Relaxed structures: C2/c GdNbO4(010) on R-3m Bi2Te2S(0001)

3 cells of GdNbO4(010) on 5 of Bi2Te2S(0001), with [102] along [10-10]; the film is strained by +1.2% and −4.4% in the plane and +1.6% along its normal. The learned potential PET-MAD placed the film on the substrate, for up to three pairs of terminations. DFT then relaxed up to 6 Å on each side of the interface, with the rest of the substrate held and the rest of the film rigid, and the same atoms of each slab alone.

The interface (30 Bi, 24 Gd, 24 Nb, 96 O, 15 S and 30 Te atoms), relaxed in r2SCAN+rVV10:
219
Lattice="0 7.3771 0 -10.648 -3.6886 0 0 0 64.8" pbc="T T F"
Te -10.642 -3.686 6.787
Te -8.512 0.003 6.787
Te -4.253 0.003 6.787
Te -6.383 3.692 6.787
Te -2.124 3.692 6.787
Bi -8.513 -2.454 8.559
Bi -10.643 1.235 8.559
Bi -6.384 1.235 8.559
Bi -2.124 1.235 8.559
Bi -4.254 4.924 8.559
S -10.643 -1.227 10.301
S -6.384 -1.227 10.301
S -8.514 2.462 10.301
S -4.254 2.462 10.301
S -2.125 6.15 10.301
Bi -8.518 0 12.025
Bi -4.259 0 12.025
Bi 0 0 12.025
Bi -6.389 3.689 12.025
Bi -2.13 3.689 12.025
Te -8.518 -2.459 13.802
Te -6.389 1.229 13.802
Te -2.13 1.23 13.802
Te -4.259 4.918 13.802
Te 0 4.918 13.802
Te -6.389 -1.23 16.982
Te -8.518 2.459 16.982
Te -4.259 2.459 16.982
Te 0 2.459 16.982
Te -2.13 6.148 16.982
Bi -8.518 0 18.759
Bi -4.259 0 18.759
Bi 0 0 18.759
Bi -6.389 3.689 18.759
Bi -2.13 3.689 18.759
S -8.518 -2.459 20.489
S -6.389 1.229 20.489
S -2.13 1.23 20.489
S -4.259 4.918 20.489
S 0 4.918 20.489
Bi -6.389 -1.23 22.219
Bi -8.518 2.459 22.219
Bi -4.259 2.459 22.219
Bi 0 2.459 22.219
Bi -2.13 6.148 22.219
Te -8.518 0 23.996
Te -4.259 0 23.996
Te 0 0 23.996
Te -6.389 3.689 23.996
Te -2.13 3.689 23.996
Te -8.518 -2.459 27.175
Te -6.389 1.229 27.175
Te -2.13 1.23 27.175
Te -4.259 4.918 27.175
Te 0 4.918 27.175
Bi -6.389 -1.23 28.953
Bi -8.518 2.459 28.953
Bi -4.259 2.459 28.953
Bi 0 2.459 28.953
Bi -2.13 6.148 28.953
S -4.248 -0.06 30.688
S -8.531 -0.002 30.655
S -6.4 3.717 30.686
S -2.11 3.701 30.695
S -0.002 7.372 30.663
Bi -8.507 -2.489 32.382
Bi -6.394 1.207 32.422
Bi -2.122 1.203 32.444
Bi -4.26 4.891 32.412
Bi -0.011 4.887 32.395
Te -6.405 -1.249 34.145
Te -4.27 2.387 34.194
Te -8.483 2.47 34.171
Te -0.016 2.467 34.184
Te -2.112 6.117 34.172
O -9.943 -3.199 36.748
O -9.319 0.64 36.755
O -6.388 0.566 36.761
O -2.223 0.703 36.755
O -2.847 4.153 36.753
O -5.776 4.288 36.751
Gd -4.303 0.604 37.666
Gd -7.861 4.247 37.663
Gd -0.76 4.251 37.657
Nb -7.857 0.581 37.841
Nb -0.758 0.579 37.833
Nb -4.309 4.257 37.836
O -4.177 -1.391 38.657
O -7.976 -1.145 38.673
O -7.743 2.291 38.709
O -0.618 2.291 38.692
O -4.432 2.553 38.716
O -0.903 6.233 38.664
O -5.935 0.4 39.444
O -9.782 0.752 39.444
O -2.677 0.757 39.447
O -9.491 4.084 39.441
O -2.384 4.085 39.445
O -6.228 4.441 39.44
Nb -6.084 -1.268 40.32
Nb -9.626 2.417 40.326
Nb -2.535 2.422 40.333
Gd -9.634 -1.271 40.493
Gd -6.081 2.421 40.501
Gd -2.531 6.109 40.487
O -4.618 -1.55 41.417
O -7.545 -0.989 41.423
O -8.17 2.143 41.436
O -1.069 2.142 41.431
O -3.995 2.697 41.439
O -0.447 6.389 41.42
O -9.345 -2.799 42.302
O -9.918 0.262 42.302
O -2.819 0.262 42.302
O -5.796 0.889 42.302
O -6.368 3.95 42.302
O -2.247 4.578 42.302
Gd -7.857 0.575 43.238
Gd -0.758 0.575 43.238
Gd -4.307 4.264 43.238
Nb -4.308 0.575 43.373
Nb -7.857 4.264 43.373
Nb -0.758 4.263 43.373
O -7.654 -1.481 44.286
O -4.512 -1.058 44.286
O -4.104 2.207 44.286
O -8.062 2.631 44.286
O -0.963 2.631 44.286
O -0.555 5.896 44.286
O -9.835 -2.901 45.028
O -9.428 0.362 45.032
O -2.329 0.362 45.032
O -6.286 0.787 45.028
O -5.878 4.051 45.032
O -2.736 4.476 45.028
Nb -9.633 -1.27 45.945
Nb -6.083 2.419 45.945
Nb -2.534 6.107 45.945
Gd -6.083 -1.268 46.078
Gd -9.633 2.42 46.078
Gd -2.534 2.42 46.078
O -8.142 -1.585 47.012
O -4.024 -0.952 47.012
O -4.593 2.103 47.012
O -7.573 2.736 47.012
O -0.475 2.736 47.012
O -1.044 5.792 47.012
O -9.918 -3.427 47.898
O -6.368 0.262 47.898
O -9.345 0.889 47.898
O -2.247 0.889 47.898
O -2.819 3.95 47.898
O -5.796 4.578 47.898
Gd -4.307 0.575 48.834
Gd -7.857 4.264 48.834
Gd -0.758 4.264 48.834
Nb -7.857 0.575 48.969
Nb -0.758 0.575 48.969
Nb -4.308 4.263 48.969
O -8.062 -1.058 49.882
O -7.654 2.207 49.882
O -0.555 2.207 49.882
O -4.512 2.631 49.882
O -4.104 5.896 49.882
O -0.963 6.319 49.882
O -5.878 0.362 50.627
O -9.835 0.787 50.623
O -2.736 0.787 50.623
O -9.428 4.051 50.627
O -2.329 4.051 50.627
O -6.286 4.476 50.623
Nb -6.083 -1.27 51.54
Nb -9.633 2.419 51.54
Nb -2.534 2.419 51.54
Gd -9.633 -1.268 51.673
Gd -6.083 2.42 51.673
Gd -2.534 6.109 51.673
O -4.593 -1.585 52.608
O -7.573 -0.952 52.608
O -8.142 2.103 52.608
O -1.044 2.103 52.608
O -4.024 2.736 52.608
O -0.475 6.425 52.608
O -9.337 -2.815 53.462
O -9.929 0.279 53.461
O -2.83 0.279 53.461
O -5.788 0.873 53.462
O -6.379 3.967 53.461
O -2.239 4.562 53.462
Gd -7.858 0.576 54.393
Gd -0.759 0.576 54.393
Gd -4.309 4.265 54.393
Nb -4.309 0.576 54.539
Nb -7.858 4.264 54.539
Nb -0.759 4.264 54.539
O -7.689 -1.445 55.412
O -4.486 -1.093 55.41
O -4.139 2.244 55.412
O -8.035 2.596 55.41
O -0.937 2.596 55.41
O -0.59 5.932 55.412
O -9.774 -2.962 56.2
O -9.501 0.43 56.198
O -2.403 0.43 56.198
O -6.225 0.727 56.2
O -5.952 4.119 56.198
O -2.675 4.415 56.2
Nb -9.638 -1.266 57.082
Gd -6.09 -1.266 57.13
Gd -9.64 2.422 57.13
Nb -6.089 2.423 57.082
Gd -2.541 2.422 57.13
Nb -2.539 6.111 57.082
O -8.131 -1.33 58.117
O -4.049 -1.201 58.114
O -4.582 2.359 58.117
O -7.598 2.488 58.114
O -0.5 2.488 58.114
O -1.032 6.047 58.117

The strained slab of C2/c GdNbO4(010) alone (24 Gd, 24 Nb and 96 O atoms), relaxed in r2SCAN+rVV10:
144
Lattice="0 7.3771 0 -10.648 -3.6886 0 0 0 34.56" pbc="T T F"
O -9.924 -3.186 6.561
O -6.374 0.502 6.561
O -9.329 0.642 6.561
O -2.23 0.642 6.561
O -2.825 4.191 6.561
O -5.78 4.331 6.561
Gd -4.302 0.572 7.508
Gd -7.852 4.26 7.508
Gd -0.753 4.26 7.508
Nb -7.852 0.572 7.627
Nb -0.753 0.572 7.627
Nb -4.302 4.261 7.627
O -4.17 -1.413 8.502
O -7.984 -1.132 8.501
O -7.719 2.275 8.502
O -0.621 2.275 8.502
O -4.434 2.557 8.501
O -0.885 6.245 8.501
O -5.916 0.391 9.274
O -9.787 0.752 9.274
O -2.688 0.752 9.274
O -9.465 4.08 9.274
O -2.367 4.08 9.274
O -6.237 4.441 9.274
Nb -6.076 -1.273 10.155
Nb -9.625 2.416 10.155
Nb -2.526 2.416 10.155
Gd -9.625 -1.273 10.315
Gd -6.076 2.416 10.315
Gd -2.527 6.104 10.315
O -4.611 -1.552 11.254
O -7.541 -0.993 11.253
O -8.16 2.137 11.254
O -1.062 2.136 11.254
O -3.992 2.696 11.253
O -0.443 6.384 11.253
O -9.339 -2.803 12.127
O -9.912 0.258 12.127
O -2.813 0.258 12.127
O -5.79 0.886 12.127
O -6.362 3.946 12.127
O -2.24 4.574 12.127
Gd -7.851 0.572 13.063
Gd -0.752 0.572 13.063
Gd -4.301 4.26 13.063
Nb -4.301 0.571 13.198
Nb -7.851 4.26 13.198
Nb -0.752 4.26 13.198
O -7.648 -1.485 14.111
O -4.506 -1.062 14.111
O -4.098 2.203 14.111
O -8.055 2.627 14.111
O -0.957 2.627 14.111
O -0.549 5.892 14.111
O -9.829 -2.905 14.853
O -9.421 0.358 14.856
O -2.323 0.358 14.856
O -6.28 0.784 14.853
O -5.872 4.047 14.856
O -2.73 4.472 14.853
Nb -9.627 -1.274 15.769
Nb -6.077 2.415 15.769
Nb -2.528 6.104 15.769
Gd -6.077 -1.272 15.902
Gd -9.627 2.417 15.902
Gd -2.528 2.417 15.902
O -8.136 -1.589 16.837
O -4.018 -0.956 16.837
O -4.587 2.1 16.837
O -7.567 2.732 16.837
O -0.469 2.732 16.837
O -1.038 5.788 16.837
O -9.912 -3.431 17.723
O -6.362 0.258 17.723
O -9.339 0.886 17.723
O -2.24 0.885 17.723
O -2.813 3.947 17.723
O -5.79 4.574 17.723
Gd -4.301 0.572 18.658
Gd -7.851 4.26 18.658
Gd -0.752 4.26 18.658
Nb -7.851 0.571 18.794
Nb -0.752 0.571 18.794
Nb -4.301 4.26 18.794
O -8.055 -1.062 19.707
O -7.648 2.203 19.707
O -0.549 2.203 19.707
O -4.506 2.627 19.707
O -4.098 5.892 19.707
O -0.957 6.316 19.707
O -9.829 0.784 20.448
O -2.73 0.784 20.448
O -6.28 4.472 20.448
O -5.872 0.358 20.452
O -9.421 4.047 20.452
O -2.323 4.047 20.452
Nb -6.077 -1.274 21.365
Nb -9.627 2.415 21.365
Nb -2.528 2.415 21.365
Gd -9.627 -1.272 21.498
Gd -6.077 2.417 21.498
Gd -2.528 6.105 21.498
O -4.587 -1.589 22.433
O -7.567 -0.956 22.432
O -8.136 2.1 22.433
O -1.038 2.1 22.433
O -4.018 2.732 22.432
O -0.469 6.421 22.432
O -9.331 -2.819 23.287
O -9.923 0.275 23.286
O -2.824 0.275 23.286
O -5.782 0.869 23.287
O -6.373 3.964 23.286
O -2.233 4.558 23.287
Gd -7.852 0.573 24.218
Gd -0.753 0.573 24.218
Gd -4.302 4.261 24.218
Nb -4.303 0.572 24.364
Nb -7.852 4.26 24.364
Nb -0.753 4.26 24.364
O -7.682 -1.448 25.236
O -4.48 -1.097 25.235
O -4.133 2.24 25.236
O -8.029 2.592 25.235
O -0.931 2.592 25.235
O -0.584 5.929 25.236
O -9.768 -2.965 26.025
O -9.495 0.426 26.023
O -2.397 0.426 26.023
O -6.219 0.723 26.025
O -5.946 4.115 26.023
O -2.669 4.412 26.025
Nb -9.632 -1.27 26.906
Nb -6.083 2.419 26.906
Nb -2.533 6.107 26.906
Gd -6.084 -1.27 26.955
Gd -9.634 2.419 26.955
Gd -2.535 2.418 26.955
O -8.125 -1.334 27.941
O -4.043 -1.204 27.939
O -4.575 2.355 27.941
O -7.592 2.484 27.939
O -0.494 2.484 27.939
O -1.026 6.043 27.941
